Relaxed surfaces of ZnAs2 (P21/c)

Miller indices refer to the conventional cell with roughly a = 9.3 Å, b = 7.7 Å, c = 8.0 Å, beta = 102.3°. A slab's termination, or an adsorbate's site, needn't be the most stable one. Unless it was free, the lattice is the bulk crystal's, which may come from another functional.

A (100) slab (32 As and 16 Zn atoms), relaxed in r2SCAN+rVV10:
48
Lattice="7.6503 0 0 0 7.9764 0 0 0 29.9788" pbc="T T F"
As 3.392 1.032 6.826
As 0.434 5.02 6.826
Zn 1.02 1.006 7.374
Zn 2.806 4.994 7.374
As 0.018 3.065 8.246
As 3.807 7.053 8.246
As 3.737 2.938 8.328
As 0.088 6.927 8.328
Zn 5.737 3.004 9.747
Zn 5.739 6.993 9.747
As 1.839 2.964 9.869
As 1.987 6.952 9.869
As 5.807 1.007 11.083
As 5.668 4.995 11.083
Zn 1.9 0.966 11.221
Zn 1.926 4.954 11.221
As 3.927 0.98 12.61
As 7.548 4.968 12.61
As 7.602 0.995 12.696
As 3.874 4.983 12.696
As 4.41 2.963 13.961
Zn 6.888 3.004 13.986
Zn 4.588 6.992 13.986
As 7.066 6.951 13.961
As 0.584 3.017 16.018
Zn 3.063 2.976 15.993
Zn 0.763 6.964 15.993
As 3.241 7.005 16.018
As 0.048 0.996 17.283
As 3.777 4.984 17.283
As 3.723 1.012 17.369
As 0.102 5 17.369
Zn 5.751 1.025 18.758
Zn 5.725 5.014 18.758
As 1.843 0.984 18.896
As 1.982 4.972 18.896
As 5.664 3.015 20.109
As 5.812 7.004 20.109
Zn 1.912 2.975 20.232
Zn 1.914 6.963 20.232
As 3.844 2.915 21.733
As 7.562 3.041 21.651
As 7.632 6.903 21.733
As 3.914 7.029 21.651
Zn 6.631 0.985 22.605
Zn 4.845 4.973 22.605
As 4.259 0.959 23.153
As 7.217 4.947 23.153

A (110) slab (32 As and 16 Zn atoms), relaxed in r2SCAN+rVV10:
48
Lattice="7.9764 0 0 -1.995 11.8278 0 0 0 23.6509" pbc="T T F"
As 3.023 10.569 6.916
As 1.063 6.044 7.266
As 4.907 6.181 7.28
As 3.097 0.124 7.488
Zn 3.042 2.524 7.457
Zn 6.951 2.556 7.47
As 6.895 0.147 7.579
As 4.987 3.822 7.745
Zn -0.99 10.74 7.665
As 1.016 3.689 7.843
Zn -0.983 6.495 8.631
As 2.96 6.652 8.7
Zn 2.98 9.083 8.91
As -0.964 8.901 9.243
As 2.98 0.25 9.939
As 6.953 0.151 10.029
As 4.986 3.653 10.205
As 0.991 3.651 10.292
As 4.956 9.587 10.384
As 1.05 9.694 10.397
Zn 2.998 5.114 10.622
As 6.968 5.002 10.663
Zn 0.964 1.259 10.814
Zn 4.974 1.273 10.831
Zn 1.028 9.483 12.837
Zn 4.994 9.469 12.82
Zn 6.97 5.628 13.029
As 3 5.74 12.988
As 0.941 1.048 13.254
As 5.012 1.155 13.267
As 1.001 7.091 13.358
As 4.982 7.089 13.446
As 3.015 10.591 13.622
As -0.989 10.492 13.712
As 2.955 1.841 14.408
Zn 6.988 1.659 14.741
As 7.008 4.09 14.951
Zn 2.974 4.247 15.02
As 0.976 7.053 15.808
As 4.981 6.92 15.906
Zn 2.981 0.002 15.986
As 3.073 10.595 16.072
Zn -1.05 8.218 16.194
Zn 3.017 8.186 16.181
As -1.105 10.618 16.162
As 5.061 4.561 16.371
As 0.929 4.699 16.385
As 6.945 0.173 16.735

A (210) slab (48 As and 24 Zn atoms), relaxed in r2SCAN+rVV10 with the first 32 atoms held:
72
Lattice="7.9764 0 0 -1.995 17.7618 0 0 0 27.118" pbc="T T F"
Zn 0.989 3.311 11.277
Zn 4.977 3.304 11.282
As 1.005 5.746 11.54
As 4.967 5.751 11.474
As 0.987 14.588 11.692
As 5 14.583 11.758
Zn 1.002 17.023 11.956
Zn 4.991 17.03 11.951
Zn 2.981 11.339 12.087
As -0.983 11.188 12.213
Zn 2.998 7.027 12.305
As 6.963 6.844 12.377
As -0.993 17.667 13.132
As 2.995 17.747 13.084
As 0.979 2.295 13.512
As 4.993 2.356 13.539
As 1.012 11.448 13.606
As 4.975 11.388 13.579
As 0.989 13.839 13.987
As 4.978 13.758 14.034
As 3.005 6.899 14.741
Zn 6.969 6.716 14.813
As 2.974 2.556 14.905
Zn 6.987 2.404 15.031
Zn -1.006 14.483 15.162
Zn 2.982 14.475 15.167
As -0.99 16.917 15.426
As 2.972 16.922 15.36
As 0.987 7.998 15.578
As 5 7.993 15.644
Zn 1.002 10.432 15.841
Zn 4.991 10.44 15.837
As 5.042 2.335 6.721
Zn 1.019 2.083 7.517
As 3.074 3.392 7.728
As 6.946 3.386 7.843
As -0.958 17.53 8.231
Zn 5.004 0.56 8.402
Zn 3.026 5.662 8.51
Zn 6.953 5.689 8.539
As 4.981 6.76 9.217
As 1.008 6.639 9.257
As 1.042 9.044 9.524
As 4.926 9.135 9.568
As 7.058 0.148 9.668
As 2.953 0.23 9.694
As 6.975 2.537 10.149
As 2.983 2.649 10.07
As 3.009 13.481 10.729
Zn -0.99 8.996 11.003
As 2.966 9.13 11.043
Zn -0.999 13.371 11.284
Zn 2.99 0.373 15.834
As 7.001 4.613 16.075
Zn 2.982 4.748 16.115
As 6.958 0.262 16.389
As -0.992 11.094 17.048
As 2.993 11.207 16.969
As -0.961 13.513 17.425
As 2.91 13.596 17.45
As 5.042 4.609 17.55
As 0.949 4.7 17.594
As 4.987 6.984 17.901
As 0.983 7.104 17.861
Zn 3.015 8.054 18.579
Zn 6.942 8.082 18.608
Zn 4.964 13.184 18.716
As 0.954 13.976 18.887
As 3.022 10.358 19.275
As -1.083 10.351 19.39
Zn 0.972 11.66 19.601
As 4.926 11.409 20.397

A (010) slab (32 As and 16 Zn atoms), relaxed in r2SCAN+rVV10:
48
Lattice="7.9764 0 0 -1.995 9.0205 0 0 0 29.1304" pbc="T T F"
As 3.173 6.675 6.744
As -1.147 6.805 6.83
As 5.037 5.26 7.472
Zn 1.005 5.934 7.63
As 2.992 8.27 8.576
As -1.028 8.299 8.763
Zn 3.017 0.389 9.195
Zn 6.921 0.434 9.214
Zn 4.982 5.475 9.885
As 1.021 5.539 10.139
As 3.015 6.862 10.612
As -1.003 6.787 10.691
As 6.975 2.226 10.815
As 2.979 2.143 10.861
As 4.959 3.496 11.344
Zn 1.011 3.529 11.511
As 6.994 0.602 12.618
Zn -0.982 8.274 12.625
Zn 3.003 8.278 12.615
As 3.001 0.601 12.738
Zn 4.993 3.496 13.814
As 0.979 3.477 13.991
As 6.968 2.145 14.484
As 2.994 2.206 14.542
As 2.988 6.814 14.589
As -0.986 6.876 14.646
As 5.002 5.543 15.14
Zn 0.989 5.525 15.317
As 2.981 8.42 16.392
Zn 2.979 0.743 16.515
Zn 6.963 0.747 16.506
As -1.013 8.419 16.512
Zn 4.97 5.491 17.62
As 1.023 5.524 17.786
As -0.993 6.795 18.316
As 3.002 6.877 18.27
As 6.985 2.233 18.439
As 2.967 2.158 18.519
As 4.961 3.481 18.992
Zn 1 3.545 19.246
Zn -0.94 8.586 19.916
Zn 2.964 8.632 19.936
As 7.01 0.722 20.368
As 2.989 0.751 20.554
Zn 4.976 3.087 21.5
As 0.944 3.76 21.659
As 7.128 2.216 22.3
As 2.809 2.346 22.386

A (100) slab (48 As and 24 Zn atoms), relaxed in r2SCAN+rVV10 with the first 24 atoms held:
72
Lattice="7.6503 0 0 0 7.9764 0 0 0 38.9994" pbc="T T F"
As 0.576 3.005 16.021
Zn 3.054 2.981 15.991
Zn 0.771 6.969 15.991
As 3.249 6.993 16.021
As 0.055 0.987 17.3
As 3.77 4.975 17.3
As 3.732 1.012 17.354
As 0.093 5 17.354
Zn 5.742 1.002 18.763
Zn 5.733 4.991 18.763
As 1.866 0.989 18.896
As 1.959 4.978 18.896
As 5.691 2.995 20.103
As 5.784 6.983 20.103
Zn 1.917 2.982 20.236
Zn 1.908 6.97 20.236
As 7.557 2.972 21.645
As 3.918 6.961 21.645
As 3.88 2.998 21.699
As 7.595 6.986 21.699
As 4.402 0.979 22.978
Zn 6.88 1.003 23.009
Zn 4.596 4.992 23.009
As 7.074 4.968 22.978
As 3.392 1.032 6.826
As 0.434 5.02 6.826
Zn 1.02 1.006 7.374
Zn 2.806 4.994 7.374
As 0.018 3.065 8.246
As 3.807 7.053 8.246
As 3.737 2.938 8.328
As 0.088 6.927 8.328
Zn 5.737 3.004 9.747
Zn 5.739 6.993 9.747
As 1.839 2.964 9.869
As 1.987 6.952 9.869
As 5.807 1.007 11.083
As 5.668 4.995 11.083
Zn 1.9 0.966 11.221
Zn 1.926 4.954 11.221
As 3.927 0.98 12.61
As 7.548 4.968 12.61
As 7.602 0.995 12.696
As 3.874 4.983 12.696
As 4.41 2.963 13.961
Zn 6.888 3.004 13.986
Zn 4.588 6.992 13.986
As 7.066 6.951 13.961
As 0.584 1.022 25.039
Zn 3.063 0.981 25.014
Zn 0.763 4.969 25.014
As 3.241 5.01 25.039
As 3.777 2.989 26.304
As 0.048 6.978 26.304
As 0.102 3.005 26.39
As 3.723 6.993 26.39
Zn 5.725 3.018 27.779
Zn 5.751 7.007 27.779
As 1.982 2.977 27.916
As 1.843 6.966 27.916
As 5.664 1.02 29.13
As 5.812 5.009 29.13
Zn 1.912 0.98 29.253
Zn 1.914 4.968 29.253
As 7.562 1.046 30.672
As 3.914 5.034 30.672
As 3.844 0.92 30.753
As 7.632 4.908 30.753
Zn 4.845 2.978 31.626
Zn 6.631 6.967 31.626
As 7.217 2.952 32.173
As 4.259 6.941 32.173

A (011) slab (32 As and 16 Zn atoms), relaxed in r2SCAN+rVV10:
48
Lattice="9.2385 0 0 1.7225 10.9172 0 0 0 24.2472" pbc="T T F"
As 7.278 1.831 6.864
As 8.231 7.183 7.031
As 9.648 5.179 7.15
As 5.296 0.623 7.643
Zn 8.615 0.041 7.687
Zn 4.149 6.185 8.24
Zn 8.241 3.494 8.37
As 9.424 8.814 8.487
As 6.323 6.9 8.656
Zn 3.609 1.784 8.907
As 1.479 0.433 9.025
As 2.002 5.618 8.973
As 7.785 10.258 9.596
As 6.919 4.929 9.914
As 9.238 2.031 10.148
As 3.091 3.777 10.26
Zn 10.149 7.382 10.283
Zn 6.056 8.705 10.348
As 4.04 9.986 10.896
Zn 7.469 0.667 11.144
As 8.446 6.067 11.429
Zn 5.097 4.443 11.52
As 2.377 8.475 11.843
As 1.505 2.885 11.869
As 6.011 2.281 12.378
As 6.861 7.608 12.404
Zn 2.419 0.723 12.727
As 10.031 10.016 12.819
Zn 9.285 4.499 13.103
As 5.198 6.097 13.352
Zn 3.183 7.378 13.9
As 4.426 1.389 13.987
Zn 8.329 8.701 13.964
As 7.517 3.135 14.099
As 0.597 0.237 14.333
As 1.453 5.825 14.651
As 6.037 4.733 15.222
Zn 3.907 3.382 15.34
As 7.237 10.466 15.274
As 2.915 9.183 15.591
As 9.053 7.27 15.76
Zn 8.514 1.672 15.877
Zn 5.089 9.898 16.007
As 2.22 4.543 16.604
Zn 8.14 5.125 16.561
As 8.829 10.904 17.098
As 10.246 8.9 17.216
As 9.477 3.335 17.384

A (113) slab (80 As and 40 Zn atoms), relaxed in r2SCAN+rVV10:
120
Lattice="11.9949 0 0 -1.3165 20.3268 0 0 0 25.2262" pbc="T T F"
As 8.331 3.157 6.63
As 2.4 16.983 6.877
As 5.933 14.659 7.243
As 4.492 12.608 7.296
As 9.736 1.427 7.404
Zn 2.091 12.945 7.715
As -0.941 15.873 7.745
As 4.745 1.936 7.848
As 0.364 11.161 7.818
As 10.089 12.059 7.806
Zn 4.397 16.385 7.992
As 8.504 4.935 8.167
As 1.351 15.215 8.198
Zn 7.168 1.704 8.303
Zn 1.488 18.684 8.278
Zn 6.261 5.566 8.58
Zn 11.345 9.032 8.614
As 9.151 10.153 8.932
As 3.4 8.395 8.951
Zn 9.868 14.192 9.013
As 2.244 4.505 9.052
Zn 6.756 9.978 9.115
As -0.73 17.85 9.142
As 3.145 0.607 9.172
As 4.549 3.972 9.166
As 7.383 14.545 9.23
As 10.868 2.181 9.438
As 5.699 7.781 9.39
As 5.088 11.684 9.471
Zn 9.011 18.492 9.635
Zn 1.396 2.35 9.826
Zn 9.431 4.025 10.247
Zn 2.322 6.604 10.244
Zn 1.083 11.162 10.199
As 7.399 16.795 10.186
As 5.047 17.344 10.175
As -0.058 7.376 10.304
As 7.657 0.835 10.456
As 3.369 10.283 10.474
As 9.993 0.299 10.702
Zn 1.734 15.384 10.652
Zn 5.739 13.615 10.77
As 10.486 13.733 11.34
As 4.116 15.397 11.316
As 0.14 17.146 11.332
As 10.134 6.097 11.384
As 9.45 10.02 11.403
Zn 4.881 19.464 11.393
As 2.587 20.258 11.397
Zn 5.316 3.681 11.522
As -0.171 9.496 11.525
As 0.856 13.229 11.486
As 7.669 2.933 11.674
As 6.091 7.789 11.799
Zn 8.505 7.831 12.061
As 1.529 2.57 12.371
As 10.461 15.854 12.507
Zn 8.105 16.536 12.522
As 3.869 2.039 12.597
As 2.829 6.291 12.629
Zn 4.552 9.586 12.555
Zn 9.272 12.121 12.705
As 6.916 12.803 12.719
Zn 0.83 19.071 12.671
As 5.17 5.76 12.856
Zn 10.188 0.499 13.165
As 0.607 0.541 13.428
As 11.025 5.397 13.552
Zn 1.383 4.65 13.704
As 4.525 15.428 13.74
As 5.553 19.161 13.701
As 8.559 2.233 13.842
As 2.795 8.399 13.829
Zn 0.501 9.193 13.833
As 7.927 18.637 13.823
As 5.242 11.511 13.895
As 1.266 13.261 13.911
As 6.891 14.924 13.886
As 8.7 8.032 14.524
Zn -0.358 15.042 14.456
Zn 3.648 13.273 14.574
As 11.036 7.495 14.77
As 2.013 18.374 14.752
As 6.757 0.955 14.922
Zn 4.376 1.727 14.983
Zn 9.263 4.305 14.979
As 9.978 11.862 15.041
Zn 4.299 17.495 15.027
As 0.335 11.313 15.052
Zn 5.303 5.981 15.4
Zn 8.366 10.165 15.592
As 0.999 0.549 15.836
As 7.825 6.149 15.788
As 0.294 16.973 15.756
As 9.993 14.112 15.996
As 2.149 4.358 16.06
As 3.553 7.723 16.054
As 6.112 10.807 16.084
Zn 10.621 18.679 16.111
As 4.455 3.825 16.174
Zn 7.509 14.465 16.213
As 8.226 18.504 16.295
As 1.982 20.262 16.276
Zn 0.437 2.764 16.647
Zn 6.032 19.625 16.612
Zn 11.526 6.626 16.923
Zn 3.894 9.973 16.949
As 4.031 13.442 17.029
As 10.189 3.395 17.06
Zn 0.985 12.272 17.234
As 1.953 6.395 17.378
As 7.288 16.598 17.42
As 5.017 17.496 17.408
As 6.322 12.784 17.481
Zn 3.291 15.713 17.511
As 8.958 6.904 17.822
As 0.89 16.049 17.931
As -0.551 13.998 17.983
As 2.982 11.674 18.349
As 10.362 5.173 18.596

A (001) slab (32 As and 16 Zn atoms), relaxed in r2SCAN+rVV10:
48
Lattice="7.6503 0 0 0 9.2385 0 0 0 29.1008" pbc="T T F"
As 5.877 0.371 7.434
As 0.433 6.015 7.397
Zn 2.854 6.133 7.877
As 3.969 8.325 8.256
Zn 2.093 0.518 8.429
As 0.059 8.325 8.469
Zn 5.824 2.317 9.121
As 3.842 4.158 9.097
As 7.6 4.288 9.176
As 1.882 2.745 9.319
Zn 4.573 7.745 10.549
As 7.043 7.683 10.705
As 3.28 5.706 10.948
Zn 0.793 5.713 11.008
Zn 1.894 1.776 11.621
As 5.751 1.809 11.575
As 3.875 0.315 12.027
As 7.59 0.323 12.126
As 0.066 4.895 13.163
As 3.727 4.868 13.172
Zn 5.732 3.496 13.33
As 1.875 3.343 13.49
Zn 6.862 8.623 14.338
As 4.367 8.677 14.267
As 0.542 6.591 14.834
Zn 3.036 6.644 14.763
As 5.7 2.685 15.611
Zn 1.907 2.533 15.771
As 3.891 1.134 15.937
As 7.552 1.16 15.929
As 3.765 5.705 16.975
As 0.05 5.713 17.074
As 1.926 4.22 17.526
Zn 5.72 4.253 17.48
Zn 4.618 0.315 18.093
As 7.106 0.322 18.153
As 3.218 7.584 18.396
Zn 0.747 7.522 18.552
As 5.707 3.284 19.782
As 3.775 1.741 19.925
As 0.017 1.871 20.004
Zn 1.999 3.712 19.979
As 3.885 6.942 20.632
Zn 5.918 5.511 20.671
As 0.143 6.943 20.845
Zn 6.679 9.134 21.224
As 4.258 0.013 21.704
As 2.052 5.658 21.667

A (31-2) slab (80 As and 40 Zn atoms), relaxed in r2SCAN+rVV10:
120
Lattice="13.2543 0 0 5.2319 16.4427 0 0 0 25.8117" pbc="T T F"
As 12.153 14.544 6.732
As 9.79 6.15 6.815
As 5.76 6.621 6.837
As 8.026 14.909 6.804
As 3.771 5.365 7.165
As 11.711 4.788 7.407
As 6.064 13.628 7.485
Zn 10.028 13.818 7.57
Zn 7.686 5.418 7.666
Zn 14.07 13.7 7.871
As 9.139 0.858 8.013
As 0.976 1.378 8.037
Zn 18.198 15.78 8.008
As 2.271 6.854 8.166
As 11.969 8.848 8.201
Zn 13.043 6.62 8.332
As 15.803 15.381 8.427
As 12.196 16.274 8.418
As 9.801 7.95 8.466
As 5.714 8.277 8.607
As 2.88 0.022 8.68
Zn 4.981 1.149 8.693
Zn 3.363 8.884 8.785
Zn 7.874 9.348 8.754
As 11.349 3.688 9.545
As 13.963 11.902 9.511
As 10.077 12.325 9.506
As 7.395 4.043 9.591
Zn 9.27 2.448 9.819
Zn 11.854 10.638 9.793
As 6.421 13.221 9.842
As 5.162 3.217 9.949
Zn 3.692 5.318 9.89
Zn 13.538 2.596 9.987
As 16.109 10.845 10.076
As 7.947 11.33 10.092
As 5.337 7.003 10.694
Zn 7.825 15.053 10.693
Zn 12.115 15.324 10.687
As 13.366 6.479 10.825
Zn 9.506 7.064 10.783
As 16.089 14.691 10.778
Zn 4.319 12.7 10.914
As 1.618 4.558 10.955
As 13.909 13.71 11.145
As 11.246 5.436 11.201
As 7.407 5.825 11.243
As 10.047 14.064 11.196
As 13.074 1.238 12.02
As 9.147 1.6 12.071
As 15.769 9.478 12.075
As 11.795 9.871 12.09
As 5.465 2.547 12.322
Zn 10.976 0.037 12.427
Zn 13.632 8.329 12.383
As 1.875 0.051 12.549
As 6.985 0.612 12.461
As 9.661 8.837 12.502
Zn 8.296 10.91 12.506
Zn 4.715 8.445 12.589
Zn 6.893 4.381 13.222
Zn 3.312 1.916 13.306
As 1.947 3.989 13.31
As 9.733 12.775 13.262
Zn 11.23 4.498 13.428
As 4.623 12.214 13.351
Zn 13.886 12.789 13.385
As 6.143 10.279 13.49
As 13.067 2.955 13.722
As 9.093 3.348 13.736
As 15.716 11.226 13.741
As 11.789 11.588 13.792
As 4.201 7.001 14.569
As 13.616 7.39 14.611
As 6.793 15.205 14.616
As 16.185 15.559 14.667
Zn 7.289 0.127 14.897
As 9.99 8.268 14.857
Zn 2.103 5.762 15.029
As 11.496 6.347 14.987
As 14.005 14.578 15.034
As 6.271 5.823 15.117
Zn 4.725 13.945 15.125
Zn 9.015 14.216 15.119
As 3.661 1.496 15.72
As 8.753 1.981 15.736
Zn 11.324 10.23 15.824
Zn 7.916 7.508 15.922
As 6.446 9.609 15.863
Zn 13.008 2.188 16.018
Zn 15.593 10.378 15.992
As 10.419 16.048 15.969
As 4.213 8.783 16.221
As 1.531 0.502 16.306
As 10.899 0.924 16.3
As 13.513 9.138 16.267
Zn 8.245 3.942 17.027
Zn 3.734 3.478 17.058
Zn 6.627 11.677 17.119
As 8.728 12.804 17.132
As 5.894 4.55 17.205
As 1.807 4.877 17.346
As 4.644 12.995 17.394
As 14.291 13.888 17.385
Zn 11.82 6.207 17.479
As 12.893 3.979 17.611
As 9.337 5.973 17.645
As 10.632 11.448 17.775
As 15.723 11.969 17.798
Zn 11.896 13.489 17.804
Zn 16.024 15.568 17.94
Zn 3.922 7.409 18.146
Zn 6.812 15.451 18.242
As 10.776 15.64 18.327
As 13.151 8.038 18.405
As 7.838 7.461 18.647
As 5.848 6.205 18.974
As 15.072 6.676 18.996
As 8.814 14.36 19.007
As 4.687 14.725 19.08

A (212) slab (80 As and 40 Zn atoms), relaxed in r2SCAN+rVV10:
120
Lattice="13.4462 0 0 5.9152 16.2094 0 0 0 25.8333" pbc="T T F"
As 5.262 6.061 6.641
As 8.528 3.793 6.84
As 11.718 11.819 6.787
As 9.346 1.594 7.126
As 8.059 13.836 7.061
As 5.694 14.102 7.439
As 12.539 9.607 7.472
Zn 6.254 4.142 7.616
Zn 9.525 11.988 7.699
Zn 3.249 6.454 7.85
As 5.17 9.525 8.023
Zn 14.72 10.667 8.027
As 14.95 13.059 7.992
As 2.057 1.232 8.186
As 11.427 1.832 8.157
Zn 13.271 0.169 8.351
As 6.287 7.399 8.406
As 16.332 8.833 8.46
As 9.123 15.424 8.502
As 9.593 5.083 8.588
Zn 8.635 7.298 8.703
As 12.604 13.098 8.664
Zn 11.795 4.097 8.796
Zn 11.549 15.235 8.763
As 2.243 4.907 9.45
As 5.603 2.85 9.526
As 8.585 10.889 9.617
As 5.241 13.038 9.592
Zn 3.143 2.623 9.819
As 12.068 9.468 9.846
Zn 6.141 10.786 9.835
As 6.834 0.805 9.907
Zn 9.316 1.526 9.885
Zn 16.25 13.523 9.961
As 13.369 5.348 10.1
As 9.736 8.833 10.166
As 9.057 3.867 10.688
Zn 5.829 6.519 10.655
Zn 12.056 11.776 10.687
As 12.878 0.294 10.845
As 15.758 8.383 10.812
Zn 13.371 7.728 10.907
Zn 8.778 14.515 10.861
As 16.431 15.892 10.969
As 3.428 6.247 11.106
As 6.695 4.244 11.203
As 6.387 14.383 11.212
As 9.693 12.277 11.262
As 15.836 12.188 12.012
As 2.759 1.917 12.083
As 12.824 4.061 12.114
As 5.7 10.069 12.101
As 6.265 0.489 12.294
Zn 16.746 9.957 12.374
Zn 13.812 1.836 12.491
As 6.74 7.939 12.502
As 13.488 12.525 12.517
As 9.816 16.047 12.492
Zn 10.435 4.562 12.624
Zn 9.099 8.705 12.554
Zn 6.243 2.815 13.209
Zn 2.866 5.541 13.342
As 12.777 7.539 13.341
As 9.105 11.061 13.316
Zn 13.494 14.881 13.279
As 15.853 15.647 13.331
As 10.412 6.888 13.54
Zn 5.847 13.629 13.459
As 3.854 3.316 13.719
As 16.893 13.517 13.733
As 13.919 5.46 13.75
As 6.757 11.398 13.821
As 9.983 3.133 14.63
As 16.206 9.203 14.621
As 12.9 11.309 14.571
As 13.25 1.13 14.728
As 6.162 7.694 14.865
Zn 9.222 15.858 14.926
As 3.8 7.083 14.988
Zn 13.815 9.071 14.972
As 6.835 15.204 15.021
As 7.621 3.51 15.146
Zn 10.537 11.81 15.146
Zn 10.849 0.857 15.179
As 3.309 2.029 15.734
As 12.857 14.753 15.667
Zn 7.362 5.851 15.948
As 9.844 6.571 15.926
Zn 6.343 10.063 15.872
Zn 13.535 4.754 16.014
Zn 16.453 12.8 15.998
As 10.525 14.118 15.988
As 3.906 10.548 16.242
As 14.008 12.697 16.216
As 11.075 4.527 16.307
As 0.989 2.47 16.383
Zn 4.883 3.28 17.037
Zn 8.042 0.079 17.13
Zn 11.044 8.351 17.07
As 7.085 2.293 17.246
As 9.989 10.488 17.169
As 13.47 8.162 17.332
As 6.261 14.753 17.373
As 16.306 16.187 17.428
Zn 3.406 7.208 17.482
As 14.621 6.145 17.647
As 5.251 5.545 17.676
As 7.643 10.527 17.841
Zn 7.873 12.92 17.806
As 17.423 14.062 17.811
Zn 13.429 0.923 17.983
Zn 13.068 11.598 18.134
Zn 10.424 3.235 18.217
As 16.899 9.485 18.394
As 10.054 13.979 18.361
As 7.332 5.783 18.707
As 14.534 9.751 18.772
As 8.149 3.584 18.993
As 10.875 11.767 19.046
As 11.416 1.316 19.192

A (10-1) slab (32 As and 16 Zn atoms), relaxed in r2SCAN+rVV10:
48
Lattice="7.6503 0 0 0 10.8235 0 0 0 25.0324" pbc="T T F"
As 3.418 5.44 6.718
As 1.893 2.107 6.777
As 0.024 9.44 7.173
Zn 1.198 5.707 7.516
As 3.851 9.387 7.507
Zn 5.724 2.282 7.653
As 3.625 3.34 7.928
As 0.173 3.411 7.884
As 5.742 10.665 7.871
Zn 4.561 7.098 8.032
Zn 1.921 10.818 7.963
As 7.102 7.295 8.113
As 0.577 3.402 10.303
Zn 3.041 3.446 10.32
Zn 5.743 0.063 10.423
As 1.916 10.775 10.384
As 7.586 7.298 10.52
As 3.902 7.38 10.451
As 3.75 1.253 11.241
As 0.066 1.23 11.26
Zn 1.905 8.533 11.279
As 5.758 8.644 11.313
Zn 6.871 5.106 11.387
As 4.384 5.172 11.398
As 3.266 1.243 13.635
Zn 0.78 1.309 13.645
As 1.893 8.595 13.719
As 3.9 5.163 13.791
As 7.584 5.185 13.773
Zn 5.746 8.706 13.753
As 0.064 9.941 14.513
Zn 1.907 6.353 14.609
As 5.734 6.463 14.648
As 3.749 9.859 14.581
Zn 4.61 2.969 14.713
As 7.073 3.013 14.729
As 0.548 9.944 16.92
Zn 3.09 10.141 17
As 7.478 3.004 17.148
As 4.025 3.075 17.104
Zn 5.73 6.421 17.069
As 1.908 6.574 17.162
Zn 1.927 4.133 17.38
Zn 6.452 0.708 17.517
As 3.799 7.852 17.525
As 7.627 7.799 17.86
As 4.232 0.975 18.314
As 5.757 4.308 18.255

A (111) slab (48 As and 24 Zn atoms), relaxed in r2SCAN+rVV10:
72
Lattice="11.0522 0 0 3.8558 11.3583 0 0 0 26.9931" pbc="T T F"
As 4.154 6.684 7.253
As 7.628 4.863 7.604
As 9.218 6.735 7.672
As 3.977 2.829 7.844
Zn 13.879 8.455 7.909
As 7.799 0.731 8.159
As 8.232 10.605 8.162
Zn 2.819 4.935 8.334
Zn 8.812 2.945 8.447
Zn 7.479 8.311 8.445
As 2.806 1.01 8.666
As 12.778 10.142 9.121
As 5.463 7.225 9.281
As 6.595 5.123 9.789
As 10.707 3.08 9.947
As 12.014 5.119 9.928
As 10.161 6.733 9.918
Zn 5.154 3.17 10.053
As 6.613 1.231 10.227
Zn 1.022 1.15 10.338
As 9.163 10.569 10.433
Zn 11.062 8.927 10.459
As 3.583 10.456 10.683
Zn 4.479 8.203 11.272
Zn 8.477 5.648 11.352
As 9.432 3.451 11.988
As 3.769 3.379 12.08
Zn 8.01 1.458 12.206
Zn 1.858 4.982 12.23
As 2.481 1.34 12.264
Zn 7.798 10.776 12.448
As 2.768 7.194 12.737
As 6.427 8.764 12.713
As 13.297 10.916 12.651
As 12.034 8.861 12.752
As 7.523 6.684 13.355
As 11.184 3.905 13.638
As 6.673 1.727 14.241
As 1.228 1.825 14.28
As 4.887 3.394 14.256
As 9.266 11.031 14.342
Zn 14.765 11.171 14.545
As 5.174 9.248 14.729
Zn 5.797 5.607 14.764
Zn 10.697 9.13 14.787
As 3.886 7.209 14.913
As 9.275 7.137 15.005
Zn 10.23 4.941 15.641
Zn 3.176 2.386 15.721
As 4.071 0.133 16.31
Zn 7.645 1.662 16.534
As 9.544 0.02 16.56
Zn 6.633 9.439 16.655
As 12.094 9.357 16.766
Zn 13.553 7.419 16.94
As 8 7.508 17.046
As 8.546 3.856 17.075
As 6.693 5.47 17.065
As 12.112 5.465 17.204
As 2.192 3.363 17.712
As 5.929 0.446 17.872
As 4.849 9.579 18.327
Zn 11.228 2.278 18.548
Zn 9.895 7.644 18.546
Zn 4.836 5.653 18.66
As 10.909 9.858 18.835
As 14.331 11.342 18.831
Zn 4.828 2.134 19.084
As 3.678 7.76 19.149
As 9.489 3.853 19.321
As 11.079 5.726 19.389
As 3.501 3.905 19.74
